Relaxed structures from a DFT study of interstitial Ta in SiC (P63mc)

They can include metastable forms and reference structures, such as a clean host or a free molecule. Learned potentials proposed many of the starting structures, and made any amorphous part.

A periodic cell (C200Si200Ta, charge +3), relaxed in HSE06:
401
Lattice="15.3638 0 0 -7.6819 13.3055 0 0 0 20.1123" pbc="T T T"
C 9.212 5.214 1.834
C 10.73 7.946 1.834
C 9.173 10.642 1.833
C -2.947 10.718 1.774
C 6.049 10.694 1.834
C 6.151 0.006 1.877
C 12.277 0.008 1.876
C 7.676 2.643 1.877
C 10.754 2.646 1.876
C 1.534 2.659 1.884
C 4.606 2.656 1.883
C 13.824 2.659 1.882
C -0.003 5.322 1.884
C 3.07 5.321 1.884
C 6.144 5.318 1.883
C 12.285 5.319 1.883
C -1.549 7.986 1.884
C 1.531 7.984 1.883
C 4.605 7.985 1.883
C 7.681 7.983 1.882
Si -4.462 9.843 1.902
C 0.007 10.647 1.877
C 3.054 10.649 1.877
C -4.614 13.294 1.884
C 1.533 13.304 1.878
C 7.676 13.303 1.883
Si 9.181 6.901 2.379
Si 7.494 9.823 2.38
Si -0.003 1.782 2.513
Si 3.069 1.779 2.514
Si 6.142 1.771 2.511
Si 9.216 1.765 2.511
Si 12.289 1.773 2.511
Si -1.531 4.429 2.513
Si 1.535 4.435 2.514
Si 4.599 4.429 2.514
Si 7.652 4.391 2.51
Si 10.776 4.394 2.511
Si -3.056 7.077 2.52
Si 0.002 7.091 2.514
Si 3.062 7.091 2.514
Si 6.116 7.08 2.521
Si -1.503 9.755 2.508
Si 1.531 9.757 2.511
Si 4.555 9.754 2.51
Si -6.154 12.443 2.52
Si -3.058 12.449 2.508
Si 0.003 12.42 2.512
Si 3.063 12.421 2.511
Si 6.12 12.458 2.511
Ta 9.5 9.033 3.478
C -0.002 1.783 4.405
C 3.074 1.778 4.405
C 6.144 1.773 4.404
C 9.217 1.772 4.403
C 12.291 1.774 4.403
C -1.53 4.43 4.405
C 1.537 4.436 4.405
C 4.607 4.433 4.405
C 7.681 4.435 4.4
C 10.759 4.428 4.401
C -3.049 7.074 4.418
C 0.003 7.096 4.405
C 3.069 7.096 4.405
C 6.127 7.086 4.409
C 9.204 7.082 4.414
C -1.544 9.758 4.405
C 1.535 9.757 4.404
C 4.608 9.758 4.4
C 7.662 9.752 4.414
C -3.077 12.412 4.405
C -0.001 12.418 4.404
C 3.07 12.419 4.403
C 6.142 12.427 4.401
C -6.153 12.451 4.418
C -4.572 9.779 4.685
Si 3.085 0.023 5.043
Si 6.156 0.005 5.037
Si 9.217 0 5.032
Si 12.279 0.007 5.034
Si 15.341 0.032 5.044
Si 10.754 2.648 5.034
Si 1.537 2.667 5.034
Si 4.61 2.662 5.033
Si 7.683 2.651 5.033
Si 13.826 2.661 5.033
Si 0.005 5.32 5.034
Si 3.071 5.322 5.032
Si 6.136 5.306 5.038
Si 9.223 5.278 5.039
Si 12.307 5.287 5.044
Si -1.511 7.984 5.043
Si 1.538 7.984 5.033
Si 4.59 7.984 5.038
Si 0.009 10.651 5.037
Si 3.064 10.651 5.033
Si 6.109 10.671 5.039
Si 7.607 7.94 5.108
Si -3.001 10.686 5.119
Si -4.501 7.86 5.208
Si -6.199 10.8 5.208
C -0.004 0.006 6.923
C 3.076 0.003 6.922
C 6.148 0.003 6.919
C 9.219 0.001 6.914
C 12.291 0.002 6.915
C -1.535 2.662 6.914
C 1.538 2.663 6.915
C 4.61 2.663 6.914
C 7.683 2.663 6.913
C 10.756 2.661 6.915
C -3.07 5.317 6.923
C 0.002 5.323 6.915
C 3.075 5.324 6.914
C 6.149 5.323 6.916
C 9.224 5.326 6.916
C -1.533 7.985 6.922
C 1.538 7.984 6.914
C 4.611 7.986 6.916
C 7.683 7.984 6.948
C 0.003 10.646 6.919
C 3.075 10.645 6.913
C 6.151 10.648 6.916
C -4.596 7.961 7.012
C -6.158 10.667 7.012
C -3.048 10.659 6.975
Si 7.686 0.89 7.55
Si 10.753 0.887 7.549
Si 0.002 3.55 7.549
Si 3.074 3.551 7.549
Si 1.539 6.21 7.549
Si 1.541 11.534 7.55
Si 1.537 0.896 7.556
Si 4.616 0.895 7.555
Si 13.822 0.895 7.554
Si 6.146 3.546 7.55
Si 9.22 3.54 7.551
Si 12.295 3.54 7.554
Si -1.529 6.206 7.556
Si 4.608 6.209 7.55
Si 7.681 6.195 7.566
Si 10.764 6.171 7.598
Si -3.041 8.879 7.597
Si 0.01 8.873 7.555
Si 3.071 8.872 7.55
Si 6.132 8.877 7.566
Si 9.214 8.868 7.592
Si -1.512 11.546 7.582
Si 4.602 11.538 7.551
Si -4.586 11.555 7.597
Si 7.653 11.559 7.598
C 1.537 0.888 9.441
C 4.612 0.889 9.44
C 7.684 0.89 9.436
C 10.756 0.888 9.435
C 13.827 0.89 9.439
C 0.001 3.549 9.436
C 3.074 3.55 9.435
C 6.147 3.549 9.436
C 9.22 3.549 9.436
C 12.293 3.547 9.439
C -1.535 6.21 9.441
C 1.538 6.21 9.435
C 4.611 6.211 9.436
C 7.685 6.208 9.445
C 0.003 8.872 9.44
C 3.074 8.871 9.436
C 6.145 8.874 9.445
C 1.54 11.533 9.436
C 4.61 11.533 9.436
C 10.756 6.199 9.465
C -3.066 8.873 9.464
C 9.22 8.871 9.459
C -4.604 11.537 9.464
C -1.525 11.538 9.458
C 7.674 11.539 9.465
Si -0.002 0.011 10.073
Si 3.075 0.01 10.073
Si 6.151 0.007 10.069
Si 9.22 0.002 10.06
Si 12.291 0.003 10.061
Si -1.534 2.663 10.062
Si 1.538 2.665 10.061
Si 4.61 2.665 10.061
Si 7.682 2.662 10.06
Si 10.756 2.66 10.061
Si -3.065 5.316 10.073
Si 0.004 5.322 10.061
Si 3.073 5.323 10.06
Si 6.143 5.321 10.063
Si 9.217 5.315 10.075
Si -4.604 7.98 10.079
Si -1.526 7.981 10.073
Si 1.539 7.982 10.061
Si 4.606 7.983 10.063
Si 7.678 7.982 10.072
Si 0.009 10.646 10.069
Si 3.073 10.645 10.06
Si 6.138 10.647 10.075
Si -6.146 10.651 10.079
Si -3.062 10.651 10.081
C 3.074 0.005 11.95
C 6.147 0.004 11.947
C 9.22 0.001 11.941
C 12.292 0.001 11.942
C -1.534 2.663 11.943
C 1.538 2.664 11.943
C 4.61 2.664 11.942
C 7.683 2.663 11.942
C 10.756 2.662 11.942
C 0.002 5.323 11.943
C 3.074 5.323 11.942
C 6.145 5.323 11.944
C -1.532 7.982 11.95
C 1.539 7.983 11.942
C 4.609 7.983 11.944
C 7.681 7.983 11.949
C 0.004 10.644 11.947
C 3.074 10.645 11.942
C 0 0.005 11.95
C -3.069 5.321 11.95
C 9.218 5.321 11.951
C -4.607 7.983 11.953
C -6.145 10.647 11.953
C -3.069 10.647 11.955
C 6.144 10.645 11.951
Si 0.002 1.779 12.574
Si 3.074 1.78 12.573
Si 6.146 1.779 12.57
Si 9.219 1.775 12.569
Si 12.293 1.775 12.569
Si -1.532 4.435 12.574
Si 1.538 4.437 12.572
Si 4.608 4.436 12.571
Si 7.68 4.434 12.573
Si 10.757 4.434 12.573
Si -3.068 7.095 12.575
Si 0.005 7.095 12.573
Si 3.073 7.096 12.571
Si 6.143 7.095 12.572
Si 9.218 7.095 12.574
Si -4.607 9.759 12.576
Si -1.531 9.757 12.574
Si 1.54 9.756 12.57
Si 4.607 9.757 12.573
Si 7.68 9.758 12.575
Si -6.145 12.424 12.575
Si -3.07 12.424 12.574
Si 0.003 12.42 12.57
Si 3.073 12.419 12.569
Si 6.145 12.422 12.573
C 0.001 1.778 14.463
C 3.073 1.778 14.463
C 6.145 1.779 14.458
C 9.219 1.775 14.46
C 12.293 1.776 14.459
C -1.533 4.435 14.463
C 1.538 4.436 14.463
C 4.608 4.436 14.462
C 7.68 4.435 14.462
C 10.756 4.435 14.462
C -3.07 7.096 14.463
C 0.003 7.095 14.463
C 3.073 7.095 14.462
C 6.143 7.095 14.462
C 9.218 7.096 14.463
C -4.608 9.758 14.464
C -1.533 9.757 14.462
C 1.54 9.755 14.458
C 4.608 9.756 14.462
C 7.681 9.757 14.463
C -6.145 12.422 14.463
C -3.072 12.422 14.462
C 0.001 12.42 14.459
C 3.073 12.419 14.46
C 6.146 12.42 14.462
Si -0.001 0.005 15.075
Si 3.074 0.006 15.075
Si 6.148 0.007 15.07
Si 9.219 0.001 15.076
Si 12.29 0.003 15.075
Si -1.535 2.662 15.08
Si 1.537 2.664 15.081
Si 4.609 2.664 15.079
Si 7.681 2.661 15.075
Si 10.756 2.66 15.075
Si -3.069 5.32 15.075
Si 0.002 5.322 15.081
Si 3.073 5.322 15.081
Si 6.143 5.321 15.078
Si 9.217 5.319 15.073
Si -4.607 7.982 15.071
Si -1.531 7.982 15.075
Si 1.538 7.983 15.079
Si 4.607 7.982 15.078
Si 7.678 7.982 15.072
Si -6.146 10.647 15.071
Si -3.069 10.647 15.071
Si 0.006 10.644 15.07
Si 3.072 10.644 15.075
Si 6.142 10.645 15.073
C -0.001 0.006 16.963
C 3.072 0.005 16.963
C 6.147 0.009 16.954
C 9.219 0.001 16.963
C 12.291 0.003 16.962
C -1.536 2.662 16.968
C 1.536 2.663 16.97
C 4.608 2.662 16.968
C 7.679 2.661 16.962
C 10.757 2.66 16.962
C -3.069 5.319 16.963
C 0.001 5.322 16.97
C 3.072 5.322 16.97
C 6.143 5.321 16.968
C 9.216 5.318 16.963
C -4.608 7.981 16.961
C -1.532 7.981 16.963
C 1.537 7.983 16.968
C 4.607 7.982 16.968
C 7.677 7.981 16.961
C -6.148 10.647 16.961
C -3.067 10.648 16.961
C 0.009 10.642 16.954
C 3.071 10.643 16.962
C 6.14 10.645 16.963
Si 1.535 0.891 17.589
Si 4.611 0.89 17.587
Si 7.684 0.889 17.584
Si 10.754 0.887 17.586
Si 13.825 0.89 17.588
Si 0 3.549 17.593
Si 3.072 3.549 17.593
Si 6.144 3.547 17.59
Si 9.218 3.538 17.576
Si 12.292 3.545 17.588
Si -1.534 6.207 17.589
Si 1.536 6.209 17.593
Si 4.606 6.208 17.591
Si 7.678 6.205 17.578
Si 10.758 6.198 17.567
Si -3.065 8.868 17.564
Si 0.003 8.871 17.587
Si 3.07 8.871 17.59
Si 6.139 8.87 17.578
Si 9.213 8.868 17.558
Si -4.608 11.539 17.564
Si -1.516 11.544 17.555
Si 1.538 11.533 17.584
Si 4.599 11.537 17.576
Si 7.673 11.54 17.567
C -1.494 11.557 19.437
C 1.535 0.886 19.487
C 4.609 0.886 19.486
C 7.685 0.889 19.48
C 10.752 0.886 19.481
C 13.825 0.888 19.486
C -0.001 3.548 19.489
C 3.072 3.548 19.489
C 6.145 3.546 19.487
C 9.217 3.529 19.468
C 12.29 3.546 19.486
C -1.538 6.209 19.487
C 1.535 6.209 19.489
C 4.608 6.209 19.489
C 7.68 6.204 19.483
C 10.754 6.192 19.465
C -3.067 8.873 19.467
C -0.001 8.872 19.486
C 3.07 8.871 19.487
C 6.139 8.872 19.483
C 9.209 8.865 19.46
C -4.604 11.535 19.467
C 1.539 11.533 19.48
C 4.592 11.541 19.468
C 7.666 11.541 19.465
Si 9.216 5.288 20.047
Si 10.75 7.964 20.015
Si -3.008 10.682 19.985
Si 6.115 10.659 20.047
Si 9.199 10.651 20.015
Si -0.004 0.01 20.098
Si 3.072 0.008 20.097
Si 6.153 0.011 20.095
Si 9.218 0 20.101
Si 12.284 0.006 20.097
Si -1.536 2.662 20.104
Si 1.535 2.664 20.106
Si 4.606 2.661 20.104
Si 7.678 2.654 20.098
Si 10.756 2.653 20.097
Si -3.067 5.314 20.098
Si 0.001 5.32 20.106
Si 3.069 5.32 20.106
Si 6.137 5.316 20.101
Si -1.53 7.979 20.097
Si 1.535 7.981 20.104
Si 4.599 7.98 20.101
Si 7.673 7.979 20.063
Si 0.013 10.646 20.095
Si 3.065 10.645 20.098

A periodic cell (C200Si200Ta, charge +2, net moment 1 μB), relaxed in HSE06:
401
Lattice="15.3638 0 0 -7.6819 13.3055 0 0 0 20.1123" pbc="T T T"
C 9.218 5.212 1.834
C 10.761 7.946 1.819
C -2.948 10.717 1.791
C 6.049 10.7 1.834
C 9.189 10.669 1.819
C 3.076 -0.001 1.882
C 6.155 0.009 1.877
C 9.217 0 1.879
C 12.279 0.01 1.877
C 15.359 0.002 1.883
C 7.678 2.645 1.878
C 10.757 2.646 1.877
C 1.536 2.661 1.884
C 4.61 2.661 1.883
C 13.826 2.66 1.883
C 0 5.323 1.884
C 3.073 5.323 1.885
C 6.148 5.321 1.886
C 12.29 5.317 1.883
C -1.536 7.987 1.882
C 1.536 7.985 1.883
C 4.609 7.986 1.886
C 7.687 7.986 1.889
C 0.012 10.648 1.877
C 3.057 10.65 1.878
Si -4.459 9.844 1.995
Si 9.202 6.891 2.402
Si 7.496 9.846 2.402
Si -0.001 1.782 2.514
Si 3.073 1.781 2.514
Si 6.145 1.772 2.513
Si 9.218 1.766 2.513
Si 12.29 1.774 2.513
Si -1.53 4.431 2.514
Si 1.536 4.435 2.515
Si 4.603 4.432 2.516
Si 7.657 4.394 2.516
Si 10.78 4.394 2.515
Si -3.051 7.083 2.513
Si 0.006 7.093 2.514
Si 3.067 7.093 2.516
Si 6.127 7.086 2.527
Si -1.498 9.756 2.513
Si 1.534 9.758 2.513
Si 4.561 9.757 2.516
Si -6.146 12.445 2.513
Si 0.004 12.421 2.513
Si 3.065 12.422 2.513
Si -3.055 12.453 2.513
Si 6.122 12.461 2.515
Ta 9.396 8.973 3.427
C -0.002 1.78 4.406
C 3.073 1.776 4.406
C 6.144 1.771 4.405
C 9.217 1.771 4.405
C 12.29 1.774 4.405
C -1.533 4.431 4.406
C 1.536 4.435 4.406
C 4.605 4.43 4.406
C 7.68 4.428 4.405
C 10.758 4.425 4.404
C -3.054 7.079 4.408
C 0.002 7.096 4.406
C 3.066 7.096 4.406
C 6.118 7.08 4.413
C -1.541 9.761 4.405
C 1.533 9.758 4.405
C 4.602 9.76 4.405
C -6.151 12.444 4.408
C -3.072 12.413 4.405
C 0 12.418 4.405
C 3.07 12.419 4.405
C 6.138 12.427 4.404
C 9.19 7.049 4.456
C 7.627 9.757 4.456
C -4.58 9.775 4.67
Si 3.083 0.014 5.037
Si 6.152 0.002 5.035
Si 9.217 -0.001 5.032
Si 12.28 0.006 5.034
Si 15.347 0.02 5.038
Si 7.681 2.65 5.034
Si 10.754 2.649 5.034
Si 1.536 2.664 5.032
Si 4.609 2.659 5.032
Si 13.826 2.66 5.032
Si 0.002 5.321 5.032
Si 3.07 5.321 5.032
Si 6.136 5.303 5.038
Si 12.3 5.298 5.038
Si -1.52 7.985 5.037
Si 1.534 7.984 5.032
Si 4.588 7.985 5.038
Si 0.004 10.649 5.035
Si 3.062 10.65 5.034
Si 9.221 5.282 5.052
Si 7.599 7.935 5.114
Si -3.032 10.668 5.101
Si 6.112 10.667 5.052
Si -4.51 7.917 5.168
Si -6.153 10.764 5.168
C 3.073 0 6.919
C 6.146 0 6.918
C 9.217 0 6.915
C 12.288 0.001 6.917
C 15.359 0.003 6.92
C -1.537 2.661 6.914
C 1.536 2.661 6.914
C 4.609 2.66 6.915
C 7.681 2.659 6.916
C 10.754 2.658 6.917
C 0 5.322 6.914
C 3.073 5.322 6.914
C 6.146 5.32 6.918
C 9.22 5.313 6.928
C 12.291 5.316 6.92
C -1.537 7.984 6.919
C 1.535 7.984 6.915
C 4.607 7.985 6.918
C 0 10.646 6.918
C 3.07 10.645 6.916
C 6.139 10.65 6.928
C 7.676 7.98 6.957
C 10.763 7.958 6.996
C -3.054 10.656 6.967
C 9.2 10.664 6.996
Si 7.683 0.887 7.549
Si 10.752 0.886 7.549
Si 0 3.548 7.547
Si 3.072 3.548 7.547
Si 6.144 3.544 7.55
Si 1.536 6.209 7.547
Si 4.606 6.208 7.549
Si 3.068 8.872 7.55
Si 1.536 11.533 7.549
Si 1.535 0.891 7.551
Si 4.612 0.89 7.551
Si 13.822 0.892 7.551
Si 9.217 3.536 7.555
Si 12.292 3.541 7.551
Si -1.534 6.206 7.551
Si 7.68 6.193 7.568
Si 10.758 6.177 7.587
Si -3.054 8.875 7.584
Si 0.004 8.872 7.551
Si 6.13 8.877 7.568
Si 9.214 8.868 7.581
Si -4.595 11.546 7.584
Si -1.521 11.541 7.574
Si 4.598 11.537 7.555
Si 7.656 11.551 7.587
C 1.535 0.887 9.439
C 4.61 0.887 9.439
C 7.682 0.887 9.437
C 10.754 0.887 9.437
C 13.826 0.888 9.438
C 0 3.548 9.435
C 3.073 3.548 9.435
C 6.145 3.547 9.437
C 9.218 3.545 9.441
C 12.291 3.546 9.438
C -1.537 6.209 9.439
C 1.536 6.209 9.435
C 4.609 6.21 9.437
C 7.682 6.205 9.448
C 0 8.871 9.439
C 3.072 8.871 9.437
C 6.142 8.873 9.448
C 1.537 11.532 9.437
C 4.606 11.533 9.441
C 10.754 6.198 9.461
C -3.069 8.871 9.459
C 9.217 8.87 9.456
C -4.607 11.535 9.459
C -1.529 11.536 9.454
C 7.672 11.537 9.461
Si -0.003 0.007 10.069
Si 3.073 0.006 10.068
Si 6.148 0.004 10.066
Si 9.218 0 10.059
Si 12.289 0.002 10.061
Si -1.536 2.662 10.06
Si 1.536 2.663 10.059
Si 4.608 2.662 10.059
Si 7.681 2.659 10.061
Si 10.755 2.659 10.061
Si -3.068 5.316 10.069
Si 0.001 5.321 10.059
Si 3.072 5.322 10.059
Si 6.142 5.319 10.063
Si 9.216 5.314 10.073
Si -4.607 7.979 10.073
Si -1.531 7.981 10.068
Si 1.537 7.982 10.059
Si 4.605 7.982 10.063
Si 7.678 7.981 10.07
Si -6.148 10.649 10.073
Si -3.067 10.648 10.074
Si 0.004 10.645 10.066
Si 3.071 10.645 10.061
Si 6.137 10.647 10.073
C 0 0.004 11.949
C 3.073 0.004 11.948
C 6.146 0.003 11.946
C 9.219 0 11.942
C 12.291 0.001 11.944
C -1.535 2.662 11.943
C 1.537 2.663 11.942
C 4.609 2.663 11.942
C 7.682 2.661 11.943
C 10.755 2.661 11.944
C -3.07 5.32 11.949
C 0.001 5.322 11.942
C 3.073 5.322 11.943
C 6.144 5.322 11.945
C -1.533 7.982 11.948
C 1.537 7.982 11.942
C 4.608 7.983 11.945
C 7.68 7.983 11.949
C 0.003 10.644 11.946
C 3.073 10.644 11.943
C 9.217 5.32 11.951
C -4.609 7.982 11.951
C -6.146 10.646 11.951
C -3.071 10.646 11.952
C 6.143 10.645 11.951
Si 0.001 1.778 12.572
Si 3.073 1.778 12.572
Si 6.145 1.777 12.57
Si 9.218 1.774 12.57
Si 12.292 1.775 12.57
Si -1.533 4.434 12.572
Si 1.537 4.436 12.571
Si 4.608 4.435 12.572
Si 7.679 4.434 12.573
Si 10.756 4.434 12.573
Si -3.07 7.095 12.573
Si 0.003 7.094 12.572
Si 3.072 7.095 12.572
Si 6.143 7.095 12.573
Si 9.217 7.095 12.574
Si -4.608 9.758 12.574
Si -1.533 9.757 12.572
Si 1.538 9.756 12.57
Si 4.607 9.756 12.573
Si 7.68 9.758 12.574
Si -6.146 12.422 12.573
Si -3.072 12.422 12.572
Si 0.001 12.419 12.57
Si 3.073 12.419 12.57
Si 6.145 12.421 12.573
C 0.001 1.778 14.462
C 3.073 1.778 14.462
C 6.145 1.778 14.458
C 9.219 1.775 14.46
C 12.293 1.776 14.46
C -1.533 4.435 14.462
C 1.538 4.436 14.463
C 4.608 4.436 14.463
C 7.68 4.435 14.462
C 10.756 4.435 14.462
C -3.07 7.095 14.462
C 0.003 7.095 14.462
C 3.073 7.095 14.463
C 6.144 7.095 14.463
C 9.218 7.096 14.463
C -4.608 9.758 14.462
C -1.534 9.757 14.461
C 1.539 9.755 14.458
C 4.608 9.756 14.462
C 7.681 9.757 14.463
C -6.145 12.421 14.462
C -3.072 12.422 14.461
C 0.001 12.419 14.459
C 3.073 12.419 14.46
C 6.146 12.42 14.462
Si 0 0.005 15.076
Si 3.074 0.005 15.075
Si 6.147 0.005 15.072
Si 9.219 0.001 15.077
Si 12.291 0.002 15.076
Si -1.535 2.662 15.08
Si 1.537 2.664 15.081
Si 4.609 2.663 15.08
Si 7.681 2.661 15.076
Si 10.757 2.66 15.076
Si -3.069 5.32 15.076
Si 0.002 5.322 15.081
Si 3.073 5.323 15.082
Si 6.144 5.322 15.08
Si 9.217 5.32 15.075
Si -4.607 7.982 15.072
Si -1.532 7.982 15.075
Si 1.538 7.983 15.08
Si 4.608 7.983 15.08
Si 7.68 7.982 15.074
Si -6.146 10.647 15.072
Si -3.069 10.647 15.071
Si 0.005 10.644 15.072
Si 3.072 10.644 15.076
Si 6.143 10.645 15.075
C 0 0.006 16.962
C 3.074 0.007 16.962
C 6.148 0.008 16.956
C 9.219 0.001 16.964
C 12.291 0.004 16.962
C -1.535 2.662 16.968
C 1.537 2.663 16.969
C 4.61 2.663 16.968
C 7.68 2.661 16.962
C 10.758 2.66 16.962
C -3.067 5.32 16.962
C 0.002 5.322 16.969
C 3.074 5.323 16.97
C 6.145 5.322 16.969
C 9.217 5.319 16.963
C -4.607 7.982 16.961
C -1.53 7.981 16.962
C 1.538 7.983 16.968
C 4.609 7.983 16.969
C 7.679 7.982 16.962
C -6.146 10.648 16.961
C -3.066 10.648 16.959
C 0.008 10.643 16.956
C 3.072 10.643 16.962
C 6.142 10.645 16.963
Si 1.537 0.891 17.59
Si 4.612 0.89 17.588
Si 7.684 0.889 17.586
Si 10.755 0.887 17.588
Si 13.827 0.89 17.59
Si 0.001 3.549 17.595
Si 3.073 3.55 17.595
Si 6.146 3.548 17.592
Si 9.219 3.539 17.578
Si 12.293 3.546 17.59
Si -1.533 6.208 17.59
Si 1.538 6.209 17.595
Si 4.608 6.209 17.594
Si 7.68 6.207 17.583
Si 10.759 6.2 17.57
Si -3.064 8.869 17.568
Si 0.004 8.871 17.588
Si 3.073 8.871 17.592
Si 6.143 8.87 17.583
Si 9.216 8.87 17.566
Si -4.606 11.54 17.568
Si -1.518 11.542 17.561
Si 1.539 11.533 17.586
Si 4.601 11.537 17.578
Si 7.676 11.54 17.57
C -1.499 11.553 19.444
C 1.537 0.888 19.487
C 4.612 0.889 19.485
C 7.686 0.889 19.481
C 10.754 0.887 19.481
C 13.826 0.889 19.486
C 0 3.549 19.489
C 3.074 3.549 19.49
C 6.147 3.549 19.488
C 9.219 3.53 19.469
C 12.292 3.546 19.486
C -1.536 6.21 19.487
C 1.537 6.21 19.49
C 4.61 6.21 19.491
C 7.684 6.207 19.486
C 10.757 6.193 19.463
C -3.063 8.874 19.464
C 0.003 8.873 19.485
C 3.074 8.872 19.488
C 6.144 8.873 19.486
C 9.215 8.869 19.463
C -4.602 11.539 19.464
C 1.54 11.534 19.481
C 4.594 11.541 19.469
C 7.669 11.542 19.463
Si 10.756 7.968 20.03
Si -3.019 10.676 20.003
Si 9.205 10.654 20.03
Si -0.003 0.009 20.1
Si 3.076 0.008 20.098
Si 6.154 0.01 20.097
Si 9.219 0.001 20.102
Si 12.286 0.006 20.1
Si -1.535 2.662 20.106
Si 1.537 2.664 20.107
Si 4.609 2.663 20.107
Si 7.68 2.656 20.101
Si 10.758 2.654 20.1
Si -3.067 5.316 20.1
Si 0.003 5.322 20.107
Si 3.072 5.322 20.109
Si 6.142 5.319 20.106
Si 9.22 5.292 20.052
Si -1.528 7.982 20.098
Si 1.538 7.983 20.107
Si 4.604 7.982 20.106
Si 7.682 7.984 20.077
Si 0.013 10.647 20.097
Si 3.067 10.646 20.101
Si 6.12 10.661 20.052
